Relaxed structures: Zn3Ag on amorphous HfO2

The learned potential PET-MAD made the oxide and the electrode by melting and quenching. DFT then relaxed the atoms toward forces of 0.1 eV/Å.

A periodic stack of oxide and electrode (Ag20Hf42O84Zn58), relaxed in r2SCAN:
204
Lattice="10.5 0 0 0 10.5 0 0 0 27.0351" pbc="T T T"
O 8.83 3.354 0.145
Hf 3.889 6.017 0.164
Hf 5.366 0.417 0.356
O 1.213 2.449 0.847
O 6.956 9.47 0.872
Hf 6.882 7.322 1.02
O 0.121 8.02 1.186
O 8.996 1.062 1.604
O 3.349 4.55 1.63
O 0.559 4.926 1.597
O 5.505 5.971 1.565
O 3.117 7.129 1.733
O 4.536 9.742 1.777
O 1.79 10.109 1.887
Hf 10.311 9.929 1.974
O 5.979 1.395 2.117
O 8.5 6.702 2.279
Hf 1.889 3.482 2.493
Hf 10.464 6.522 2.599
Hf 3.076 8.93 2.849
Hf 6.767 9.933 2.93
O 6.477 7.949 2.956
Hf 4.222 5.714 3.127
O 8.792 9.162 3.166
Hf 9.033 2.161 3.377
O 2.886 1.972 3.474
O 10.433 0.527 3.744
Hf 4.888 1.997 3.68
O 0.289 3.225 3.72
O 5.252 4.029 3.717
O 1.169 7.838 3.655
O 2.479 4.913 4.073
O 5.152 0.025 4.22
O 7.749 0.879 4.192
O 7.969 3.67 4.163
O 4.121 7.484 4.175
Hf 8.039 7.402 4.29
O 9.621 5.914 4.412
O 2.392 9.873 4.699
Hf 1.383 1.262 5.047
O 7.205 9.157 5.149
O 6.512 6.349 5.229
Hf 6.375 4.192 5.515
O 9.662 8.336 5.527
Hf 9.069 10.319 5.47
O 9.788 2.035 5.576
O 5.66 2.194 5.602
Hf 9.591 4.163 5.582
Hf 1.224 8.426 5.582
Hf 6.008 0.052 6.063
O 2.271 2.722 6.053
Hf 2.492 4.704 6.082
Hf 4.67 7.221 6.09
O 4.519 5.072 6.181
O 2.58 7.002 6.251
O 0.559 10.334 6.365
O 7.994 4.338 6.687
O 0.591 4.884 6.727
O 4.946 9.069 6.773
O 7.812 0.336 6.982
Ag 0.977 2.337 8.704
Zn 0.881 10.099 8.677
Zn 7.963 1.103 8.751
Zn 0.791 4.975 8.874
Zn 5.874 4.853 9.096
Ag 3.719 6.463 9.083
Ag 6.484 7.36 9.057
Zn 3.365 1.29 9.264
Ag 8.77 3.6 9.326
Ag 1.005 7.569 9.36
Zn 3.273 3.841 9.454
Zn 3.249 9.087 9.517
Ag 5.75 2.33 9.609
Zn 9.002 6.446 9.591
Ag 8.992 9.107 9.618
Zn 9.862 1.034 10.327
Zn 4.745 0.105 11.056
Zn 2.302 5.639 11.123
Ag 1.943 0.284 11.225
Zn 1.322 2.91 11.217
Zn 7.431 5.045 11.187
Zn 7.2 0.952 11.289
Ag 4.819 7.795 11.314
Ag 10.295 5.032 11.432
Zn 4.708 4.913 11.539
Zn 7.603 7.687 11.472
Zn 3.86 2.475 11.68
Zn 10.17 7.811 11.738
Zn 2.209 8.099 11.676
Zn 8.746 2.963 11.92
Zn 8.855 9.877 12.271
Zn 6.292 3.135 12.398
Zn 6.351 9.434 12.591
Zn 10.477 1.358 12.676
Zn 6.169 6.292 13.071
Zn 8.803 6.093 13.243
Zn 1.9 4.264 13.271
Zn 0.965 9.543 13.308
Zn 3.545 6.458 13.383
Ag 3.7 9.494 13.355
Zn 0.921 6.731 13.623
Zn 5.297 1.107 13.686
Ag 2.458 1.52 13.692
Ag 7.915 1.467 14.015
Ag 4.332 3.688 14.154
Ag 10.012 3.567 14.273
Ag 9.469 8.62 14.643
Zn 7.523 4.399 14.743
Zn 10.333 0.774 15.078
Zn 5.033 7.925 15.065
Zn 7.014 9.621 15.053
Zn 7.397 7.006 15.395
Zn 2.302 8.298 15.379
Zn 5.317 5.588 15.547
Zn 9.835 6.082 15.629
Zn 1.812 2.994 15.697
Zn 1.98 5.53 15.657
Zn 4.461 10.075 16.024
Zn 2.157 0.471 16.144
Zn 4.104 1.972 16.264
Zn 6.416 1.07 16.489
Zn 8.46 2.602 16.521
Zn 6.085 3.446 16.689
Zn 8.594 0.044 16.907
Zn 0.387 9.492 16.922
Zn 10.46 4.149 17.041
Zn 3.688 4.295 17.071
Zn 3.668 6.901 17.094
Zn 8.963 8.009 17.182
Zn 8.098 5.059 17.313
Zn 0.102 1.613 17.446
Ag 6.408 8.845 17.474
Ag 0.932 6.969 17.553
Ag 2.8 9.14 17.99
Zn 2.026 2.951 18.243
Ag 5.654 5.582 18.242
Zn 7.613 7.004 18.958
Zn 4.758 8.081 19.37
O 5.639 1.928 19.925
Hf 4.35 3.348 20.178
O 8.481 0.34 20.325
O 5.867 9.343 20.649
O 0.223 5.516 20.655
O 3.054 4.914 20.872
O 7.8 7.039 20.892
Hf 6.646 0.63 21
Hf 1.302 3.897 20.977
O 5.028 7.008 21.005
Hf 10.188 0.382 21.24
O 3.042 2.352 21.326
O 10.488 2.369 21.431
O 1.7 10.294 21.585
O 5.474 4.317 21.705
Hf 9.409 6.337 21.832
O 10.037 8.753 21.929
Hf 6.452 8.034 22.093
Hf 4.098 5.874 22.308
O 7.392 1.944 22.44
O 8.785 4.473 22.459
Hf 3.178 0.817 22.696
O 5.118 0.77 22.659
Hf 1.46 8.557 22.717
O 2.369 6.772 22.813
Hf 6.928 3.787 22.941
O 7.247 9.813 22.916
O 1.151 3.944 23.039
O 9.794 0.665 23.166
O 8.087 7.379 23.441
Hf 9.944 2.779 23.522
O 0.01 6.635 23.536
O 3.185 9.38 23.451
O 5.114 7.422 23.574
Hf 9.064 9.231 23.919
O 3.581 4.727 23.964
Hf 6.627 0.93 24.252
O 5.644 2.828 24.396
Hf 1.573 5.496 24.374
O 0.641 9.13 24.394
O 2.679 1.621 24.488
O 7.177 5.037 24.513
O 8.166 2.606 24.678
O 10.039 4.445 24.877
Hf 8.88 6.247 25.055
Hf 4.165 8.511 25.077
O 8.206 0.012 25.22
Hf 3.855 3.219 25.302
O 5.32 10.187 25.391
O 0.171 2.064 25.542
O 2.701 7.025 25.648
O 9.248 8.132 25.679
O 2.199 4.269 26.026
Hf 7.038 3.896 26.16
O 0.352 6.199 26.163
O 2.546 9.546 26.212
Hf 0.79 8.245 26.315
Hf 1.842 0.936 26.441
O 6.779 1.726 26.546
O 5.057 4.37 26.495
Hf 8.935 1.327 26.574
O 5.194 7.493 26.573
Hf 0.246 4.028 26.8
O 7.773 5.861 26.768
O 3.754 1.652 26.862
O 0.03 10.343 26.915

A periodic stack of oxide and electrode (Ag20Hf42O84Zn58), relaxed in r2SCAN:
204
Lattice="10.5 0 0 0 10.5 0 0 0 26.6167" pbc="T T T"
O 4.277 0.946 0.066
O 6.188 8.78 0.1
O 0.313 0.743 0.152
O 8.935 7.715 0.292
Hf 7.13 0.043 0.366
O 6.751 1.99 0.798
O 0.75 5.473 0.838
Hf 2.125 7.256 0.757
O 3.365 8.918 0.948
O 4.301 3.251 1.306
O 2.217 0.995 1.627
O 3.825 6.447 1.712
O 9.347 3.164 1.828
O 6.708 6.978 1.753
Hf 5.071 8.221 1.822
O 8.496 10.063 1.84
O 0.822 8.052 1.941
Hf 0.16 1.335 2.125
Hf 4.13 1.337 2.141
O 5.755 10.181 2.179
Hf 9.409 8.058 2.276
O 6.289 4.585 2.365
Hf 0.063 4.667 2.627
Hf 7.45 2.971 2.676
Hf 4.19 4.699 2.75
O 9.015 6.056 2.67
O 0.919 2.849 3.188
O 2.102 5.159 3.401
O 0.402 0.095 3.663
O 8.645 1.457 3.709
O 6.019 1.729 3.66
O 3.611 2.861 3.724
Hf 7.062 6.165 3.689
O 3.486 0.292 3.821
O 5.331 7.81 3.823
O 7.966 8.325 3.794
Hf 7.305 10.327 3.786
O 7.902 4.21 4.26
O 10.47 7.753 4.261
O 5.161 5.241 4.514
Hf 2.037 3.407 4.91
O 0.106 4.739 4.865
O 2.649 8.082 5.043
Hf 1.875 10.022 5.05
Hf 4.602 1.239 5.228
Hf 1.325 6.446 5.207
O 5.874 10.106 5.254
Hf 9.826 1.051 5.428
O 8.427 10.104 5.519
O 1.385 1.622 5.576
O 8.036 6.495 5.557
Hf 4.595 8.485 5.575
Hf 9.237 8.187 5.725
O 2.656 5.102 6.016
Hf 8.568 4.516 6.127
O 4.037 2.897 6.249
O 0.28 9.791 6.248
O 3.549 10.249 6.251
O 9.138 2.616 6.411
Hf 4.768 4.969 6.5
O 0.104 6.912 6.684
O 6.686 4.351 6.829
O 4.958 6.983 6.764
Zn 3.929 2.614 8.419
Zn 0.215 6.163 8.649
Zn 8.265 1.694 8.732
Ag 10.072 10.081 8.734
Zn 6.466 3.656 8.829
Zn 1.99 4.333 8.764
Zn 10.127 3.574 8.897
Ag 6.42 7.202 9.018
Zn 1.54 1.963 9.229
Zn 5.915 1.224 9.295
Zn 7.539 9.799 9.258
Zn 8.504 5.293 9.534
Zn 8.923 7.756 9.551
Zn 2.523 6.552 9.684
Ag 4.309 4.728 9.806
Zn 3.568 0.699 9.956
Zn 0.697 8.054 10.344
Zn 5.338 9.485 10.325
Ag 9.921 1.608 10.7
Zn 3.022 8.813 10.678
Zn 1.322 10.476 10.774
Zn 7.757 3.046 10.973
Zn 6.576 5.292 10.976
Ag 4.672 7.06 11.275
Zn 5.121 2.328 11.477
Zn 7.273 8.23 11.465
Ag 10.491 4.252 11.582
Zn 9.447 9.569 11.594
Ag 2.521 3.026 11.654
Ag 7.132 0.541 11.944
Ag 1.978 6.108 12.296
Ag 9.629 6.926 12.275
Zn 4.531 4.684 12.576
Ag 3.325 0.334 12.656
Zn 8.185 4.777 12.959
Zn 1.223 8.67 12.974
Zn 5.324 9.031 13.003
Ag 9.194 2.332 13.245
Zn 6.398 6.552 13.239
Ag 6.508 2.919 13.784
Zn 3.956 2.547 13.905
Zn 1.173 2.598 13.934
Zn 10.016 0.019 14.012
Zn 3.925 6.846 13.986
Zn 10.43 5.056 14.164
Zn 7.692 9.347 14.151
Zn 2.601 4.618 14.49
Zn 3.35 9.097 14.753
Ag 5.348 0.459 14.915
Zn 9.698 7.97 14.937
Zn 7.949 6.17 15.105
Ag 1.556 6.909 15.143
Zn 7.938 1.158 15.229
Ag 5.378 5.032 15.259
Zn 2.7 1.003 15.447
Ag 5.867 8.051 15.532
Ag 8.652 3.687 15.707
Zn 1.117 9.501 15.7
Zn 0.255 1.571 16.147
Zn 3.844 3.12 16.362
Zn 0.758 4.126 16.415
Zn 6.318 2.658 16.681
Zn 9.297 9.995 16.717
Zn 3.022 5.371 16.961
Zn 7.963 7.903 17.04
Zn 9.47 5.743 17.163
Zn 4.43 9.425 17.201
Ag 6.774 10.453 17.33
Zn 7.045 5.191 17.413
Zn 2.591 7.812 17.487
Zn 0.089 7.979 17.534
Zn 8.714 1.881 17.569
Zn 4.959 6.779 17.589
Ag 2.152 10.463 17.867
Zn 4.491 1.34 18.019
Zn 1.969 2.638 18.017
Zn 4.898 4.268 18.419
Zn 1.112 5.849 18.517
O 8.66 2.258 19.519
O 1.45 2.51 19.994
O 6.616 9.697 20.043
Hf 7.871 4.483 20.075
O 4.776 1.584 20.191
Hf 6.999 1.111 20.279
O 4.451 7.189 20.346
O 4.46 4.277 20.436
Hf 2.723 0.912 20.586
O 1.586 5.731 20.62
O 0.719 0.217 20.912
Hf 10.246 2.17 20.943
O 9.729 4.319 20.883
O 7.174 6.076 20.884
Hf 5.089 8.887 21.011
O 6.895 3.163 21.192
Hf 3.454 5.788 21.27
O 3.417 9.752 21.35
O 8.703 0.726 21.636
O 9.312 7.493 21.553
Hf 4.966 2.854 21.898
Hf 0.074 5.914 22.015
Hf 10.198 9.349 22.012
O 6.086 0.876 22.172
O 3.146 1.935 22.304
O 1.17 7.933 22.273
Hf 7.57 7.002 22.608
O 3.697 4.316 22.824
O 5.889 8.354 22.785
O 0.408 2.243 22.875
O 8.752 5.342 23.116
O 3.551 6.837 23.202
O 8.425 9.19 23.212
O 6.181 5.506 23.436
Hf 7.543 0.602 23.461
O 1.123 4.924 23.456
Hf 2.128 3.054 23.712
O 0.22 9.935 23.897
O 5.85 2.821 24.027
Hf 1.997 7.921 24.111
O 8.503 2.272 24.168
Hf 7.535 4.144 24.252
O 10.452 7.062 24.364
Hf 4.381 5.429 24.496
Hf 5.359 8.733 24.747
O 7.57 7.551 24.769
O 3.45 9.26 24.751
O 6.219 0.062 24.936
O 2 1.298 24.863
Hf 10.367 1.398 24.878
Hf 9.392 8.623 25.121
O 0.463 3.306 25.327
O 3.517 3.696 25.269
Hf 0.236 5.25 25.457
O 2.308 6.333 25.481
O 8.677 0.045 25.557
O 5.152 6.901 25.663
O 8.66 5.117 25.767
O 6.171 4.567 25.9
Hf 5.108 2.725 26.042
O 1.224 8.705 25.984
Hf 2.347 0 26.387
Hf 7.156 6.475 26.442

A periodic stack of oxide and electrode (Ag20Hf42O84Zn58), relaxed in r2SCAN:
204
Lattice="10.5 0 0 0 10.5 0 0 0 26.4763" pbc="T T T"
O 6.104 1.08 0.117
Hf 2.528 10.197 0.051
O 0.805 0.723 0.182
Hf 0.904 4.4 0.493
O 7.496 3.175 0.798
Hf 5.712 9.724 0.909
O 9.303 6.375 1.229
O 6.778 5.667 1.255
O 4.407 2.971 1.377
O 9.963 3.292 1.371
O 1.514 6.299 1.379
Hf 9.918 1.039 1.575
O 7.1 8.216 1.595
O 3.751 0.305 1.659
O 4.089 6.419 1.685
O 1.842 9.121 1.79
O 9.588 9.468 1.832
Hf 6.188 2.088 1.904
O 2.135 3.985 2.13
Hf 8.368 4.571 2.106
Hf 0.209 7.794 2.109
O 6.994 0.217 2.243
O 4.886 8.755 2.572
O 1.138 1.31 2.66
Hf 5.864 6.889 2.685
Hf 3.114 2.332 2.97
O 7.672 2.839 3.236
Hf 2.855 5.627 3.188
Hf 3.167 9.385 3.307
Hf 8.05 9.486 3.399
O 5.069 1.7 3.586
O 2.015 7.558 3.639
O 9.362 0.678 3.7
O 9.6 5.065 3.694
O 6.928 5.334 3.691
O 9.729 7.807 3.927
O 3.927 3.988 4.146
O 7.124 7.884 4.176
O 2.971 0.653 4.308
O 4.566 6.512 4.306
Hf 0.752 0.951 4.632
O 1.633 2.844 4.689
O 7.079 0.199 4.935
O 1.66 5.411 4.917
Hf 8.355 6.376 4.907
Hf 8.026 2.019 5.003
O 1.049 9.539 5.143
O 4.499 9.235 5.228
Hf 4.977 0.781 5.374
Hf 5.975 4.516 5.398
Hf 10.42 4.2 5.478
Hf 1.037 7.531 5.473
O 9.916 2.15 5.718
O 8.246 4.204 5.678
O 6.231 2.555 5.814
Hf 2.886 3.817 6.102
Hf 4.735 7.431 6.138
O 6.682 6.319 6.221
O 9.988 6.283 6.16
O 3.731 2.037 6.473
O 4.425 5.058 6.549
O 2.772 7.396 6.47
O 1.13 3.961 7.085
Zn 5.874 9.734 8.127
Zn 7.204 7.404 8.174
Zn 4.449 1.464 8.277
Zn 10.136 7.09 8.301
Zn 2.24 7.423 8.405
Zn 8.381 9.602 8.684
Zn 0.526 3.312 8.893
Ag 0.522 9.477 8.978
Zn 6.916 1.206 9.24
Ag 3.383 9.778 9.227
Zn 4.946 7.682 9.309
Zn 5.453 3.338 9.614
Zn 9.257 5.206 9.776
Zn 3.939 5.532 9.764
Zn 1.267 5.571 9.833
Zn 1.705 1.234 9.931
Ag 9.622 1.267 9.972
Zn 2.875 3.405 9.951
Ag 6.574 5.689 10.073
Zn 7.875 3.228 10.265
Zn 8.694 7.597 10.315
Zn 4.151 1.354 10.785
Ag 2.606 7.75 10.917
Ag 7.873 10.077 11.299
Ag 0.152 3.577 11.545
Ag 5.149 9.462 11.584
Ag 0.048 9.068 11.769
Zn 2.535 10.178 11.883
Zn 6.254 1.624 11.951
Zn 4.878 6.808 11.965
Ag 4.948 4.085 12.135
Zn 2.413 5.203 12.067
Ag 10.268 6.288 12.14
Zn 7.994 4.889 12.18
Zn 2.59 2.551 12.404
Zn 0.478 1.142 12.524
Zn 8.633 2.018 12.567
Ag 7.491 7.649 12.625
Zn 1.774 7.484 13.343
Zn 9.239 10.27 13.701
Ag 3.965 0.638 13.976
Zn 6.902 3.367 14.016
Zn 6.122 5.805 14.018
Zn 4.531 8.383 14.006
Ag 6.611 10.176 13.964
Zn 3.626 5.931 14.168
Ag 1.428 9.845 14.345
Zn 10.015 3.174 14.447
Zn 3.91 3.402 14.457
Ag 9.913 7.858 14.507
Ag 8.652 5.422 14.682
Zn 0.808 5.424 14.765
Zn 1.824 2.059 14.852
Zn 8.122 1.506 15.236
Zn 7.123 7.851 15.278
Zn 5.592 1.825 15.791
Zn 2.443 7.678 15.821
Zn 5.059 9.761 16.075
Zn 0.09 0.895 16.169
Zn 8.628 9.668 16.165
Zn 4.848 6.979 16.305
Zn 5.144 4.45 16.353
Zn 2.807 5.196 16.488
Zn 2.563 0.154 16.6
Zn 7.336 3.46 16.709
Ag 0.86 3.541 16.819
Zn 0.538 8.887 16.81
Zn 3.372 2.631 16.933
Zn 7.017 5.915 16.999
Zn 9.065 7.307 17.012
Zn 9.255 4.866 17.48
Zn 7.126 0.766 17.628
Zn 0.816 6.391 17.603
Zn 9.213 2.296 17.742
Ag 6.66 8.613 17.812
Ag 3.604 8.69 18.018
Zn 4.606 0.75 18.079
Zn 9.695 10.429 18.44
O 0.827 6.603 19.881
O 4.037 4.199 19.989
O 0.425 10.1 20.014
O 3.616 7.748 20.078
O 1.053 2.997 20.291
O 6.336 6.347 20.294
Hf 4.56 2.383 20.396
O 6.592 2.857 20.426
O 9.171 4.783 20.527
O 8.826 8.336 20.774
O 5.934 9.578 20.796
Hf 0.626 4.827 20.863
Hf 4.221 5.982 20.931
Hf 0.301 8.239 20.854
Hf 7.308 4.721 21.04
Hf 0.645 1.299 21.131
O 3.075 0.906 21.179
Hf 3.967 9.339 21.248
Hf 7.008 8.006 21.376
O 9.206 1.39 21.566
O 2.486 5.493 21.907
O 1.923 8.977 22.023
Hf 7.297 1.722 22.069
O 5.156 1.801 22.291
O 5.375 4.953 22.286
O 4.896 7.601 22.314
O 7.783 6.104 22.644
O 10.499 7.439 22.807
O 7.532 3.501 22.858
O 0.279 4.705 22.872
O 1.305 1.763 23.005
Hf 3.371 1.301 23.339
O 7.067 8.773 23.279
O 4.299 9.923 23.265
O 3.351 3.397 23.81
O 7.371 0.879 23.925
Hf 2.13 5.034 23.858
Hf 9.507 5.986 23.917
Hf 1.276 8.619 23.935
Hf 6.389 5.014 23.963
O 10.152 10.072 23.964
Hf 5.232 8.392 24.174
O 2.812 7.044 24.284
O 2.084 10.388 24.475
Hf 8.327 9.691 24.659
Hf 0.318 1.47 24.782
O 9.406 2.797 24.824
O 5.812 3.451 25.111
O 5.778 6.593 25.074
O 9.018 7.741 25.089
O 8.077 5.276 25.202
O 0.555 5.58 25.247
O 3.707 1.263 25.464
Hf 7.587 2.284 25.458
O 1.578 2.995 25.732
O 6.695 8.937 25.752
Hf 3.939 3.162 25.862
O 3.038 5.04 25.924
O 1.471 8.383 25.992
O 8.793 0.66 26.178
O 4.15 8.759 26.16
Hf 7.612 6.966 26.403
Hf 2.934 6.99 26.451

A periodic stack of oxide and electrode (Ag20Hf42O84Zn58), relaxed in r2SCAN:
204
Lattice="10.5 0 0 0 10.5 0 0 0 27.0551" pbc="T T T"
O 9.093 8.298 0.139
O 5.11 0.614 0.337
Hf 3.324 7.251 0.425
Hf 3.36 2.071 0.499
Hf 7.34 7.226 0.615
O 1.43 1.383 0.857
O 7.571 10.427 1.039
O 4.22 5.553 1.135
O 9.131 6.021 1.072
O 9.061 2.815 1.173
O 3.051 9.203 1.186
O 5.319 7.826 1.265
O 1.514 6.563 1.379
Hf 6.895 1.847 1.458
O 5.059 2.964 1.642
O 6.752 5.345 1.563
Hf 5.023 9.772 1.834
O 0.679 9.518 1.891
Hf 9.178 9.432 2.13
O 2.542 3.634 2.217
Hf 8.652 4.503 2.27
O 3.48 1.014 2.381
O 7.602 8.085 2.485
Hf 1.801 5.369 2.938
O 6.025 0.608 3.039
O 7.432 2.987 3.043
Hf 5.363 5.669 3.04
O 10.459 4.277 3.24
Hf 2.101 10.186 3.16
O 9.031 0.408 3.373
O 3.484 6.376 3.467
Hf 3.769 2.709 3.595
O 4.156 9.399 3.664
O 9.639 8.203 3.874
O 1.303 1.304 4.041
O 7.704 5.404 3.958
O 5.242 4.039 4.242
O 5.695 7.136 4.39
Hf 7.731 7.501 4.461
Hf 0.438 2.945 4.663
O 1.944 8.845 4.75
O 2.324 3.899 4.817
O 1.177 6.267 4.752
Hf 5.42 0.104 4.994
Hf 7.156 3.397 5.041
Hf 3.789 7.794 5.045
O 4.03 1.469 5.083
O 7.24 9.402 5.114
O 9.084 2.44 5.181
Hf 8.628 0.395 5.257
Hf 0.205 8.078 5.585
O 6.787 1.493 5.666
O 8.855 7.04 6.102
O 10.025 9.851 6.162
O 4.661 9.164 6.262
O 0.128 4.148 6.435
Hf 1.957 5.313 6.368
O 3.522 6.443 6.456
O 7.65 4.466 6.631
Hf 9.236 5.402 7.19
O 0.657 6.713 7.225
Zn 4.747 9.049 8.204
Zn 0.594 3.054 8.51
Zn 3.048 3.024 8.674
Zn 0.884 6.927 9.266
Ag 1.06 0.647 9.506
Ag 3.858 0.732 9.489
Zn 3.98 6.792 9.48
Zn 2.544 8.878 9.507
Ag 6.51 0.139 9.621
Ag 9.043 1.914 9.716
Zn 6.626 7.977 9.674
Ag 9.648 4.743 9.897
Ag 6.841 5.354 9.861
Zn 1.892 4.814 10.099
Zn 8.974 7.271 10.216
Zn 8.83 9.748 10.286
Zn 5.669 2.509 10.351
Zn 4.315 4.603 10.506
Zn 0.543 8.748 10.915
Zn 4.556 8.995 11.117
Zn 2.903 2.469 11.254
Zn 0.446 3.099 11.55
Zn 2.541 10.363 11.749
Zn 2.677 7.329 11.848
Zn 7.653 1.117 11.852
Zn 8.414 3.515 11.902
Zn 0.243 6.037 11.948
Ag 5.441 6.721 11.932
Zn 10.271 0.423 11.989
Zn 6.95 9.049 11.987
Zn 5.111 0.725 12.147
Zn 6 4.17 12.239
Zn 8.077 6.013 12.191
Zn 2.613 4.708 12.6
Ag 9.331 8.342 12.868
Ag 1.543 1.617 13.479
Ag 4.217 2.728 13.548
Zn 1.33 9.174 13.672
Zn 9.341 1.972 13.81
Zn 0.267 4.237 13.838
Zn 5.128 8.409 13.914
Zn 6.854 2.762 14.132
Zn 4.064 6.127 14.145
Ag 6.871 0.045 14.218
Zn 1.514 6.664 14.164
Zn 3.683 0.051 14.317
Ag 6.777 5.48 14.378
Zn 9.344 6.299 14.466
Zn 9.457 10.141 14.831
Zn 7.664 8.139 15.076
Zn 2.401 4.575 15.405
Zn 8.711 3.928 15.574
Zn 3.008 8.356 15.587
Zn 4.844 4.182 15.652
Zn 2.917 2.071 15.79
Zn 1.273 0.069 15.89
Zn 5.407 1.563 15.905
Ag 0.426 2.624 15.892
Ag 0.124 8.037 16.004
Zn 8.074 1.497 16.135
Zn 5.433 9.428 16.151
Ag 5.434 6.822 16.308
Zn 0.126 5.347 16.456
Zn 8.155 6.092 16.746
Zn 6.772 3.676 17.092
Zn 3.682 0.122 17.413
Zn 1.924 6.68 17.472
Ag 9.303 10.026 17.454
Zn 7.251 8.339 17.735
Zn 4.185 2.755 17.887
Zn 1.788 3.957 17.862
Zn 3.964 5.267 17.902
Zn 9.61 2.307 18.025
Ag 6.496 0.363 18.066
Zn 1.549 9.196 18.117
Ag 1.659 1.427 18.275
Ag 4.011 8.073 18.317
Ag 6.441 5.873 18.773
O 9.284 1.533 19.778
O 0.541 8.821 20.052
Hf 0.178 0.193 20.517
O 5.8 2.094 20.697
O 4.073 8.193 20.845
Hf 7.709 1.919 21.036
O 8.005 3.818 21.016
O 1.898 6.039 21.02
O 6.02 5.846 21.077
Hf 4.086 6.25 21.323
O 3.523 4.168 21.433
Hf 0.285 7.245 21.363
O 8.702 7.487 21.425
O 6.492 9.895 21.448
O 3.512 0.785 21.715
O 9.12 10.41 21.744
Hf 7.866 5.554 22.004
Hf 4.542 2.553 22.15
Hf 1.516 4.238 22.063
O 10.077 5.398 22.123
Hf 4.596 9.643 22.087
O 0.993 0.702 22.268
Hf 7.755 8.918 22.607
O 7.924 1.746 23.019
O 0.105 3.041 22.987
O 0.923 7.997 22.969
O 3.998 6.748 23.261
O 7.137 7.008 23.346
Hf 9.857 1.078 23.502
O 2.749 2.874 23.479
O 5.674 3.405 23.508
O 3.078 9.336 23.639
O 1.667 5.238 23.744
Hf 2.505 0.782 23.753
O 4.646 0.945 23.85
O 8.037 4.499 23.831
O 5.771 9.037 23.756
O 8.83 9.774 24.188
Hf 9.941 4.598 24.317
Hf 2.274 7.502 24.326
Hf 7.124 2.694 24.642
Hf 5.708 7.079 24.752
O 0.805 0.648 24.92
O 10.017 6.533 24.872
O 9.27 2.422 25.123
Hf 2.983 4.249 25.102
O 6.831 0.742 25.393
O 4.639 5.417 25.376
Hf 5.018 10.214 25.387
O 4.075 8.113 25.726
O 3.074 0.448 25.947
O 2.252 6.055 26.001
O 4.37 3.091 26.121
O 1.336 8.284 26.095
O 6.657 8.588 26.11
Hf 8.23 9.93 26.101
O 6.827 6.009 26.153
O 1.912 3.139 26.329
O 10.331 4.498 26.334
O 6.95 3.062 26.726
Hf 0.099 6.538 26.735
Hf 10.448 2.456 26.842
O 9.858 0.323 26.95
Hf 1.326 10.132 26.887
Hf 5.567 4.53 27.001
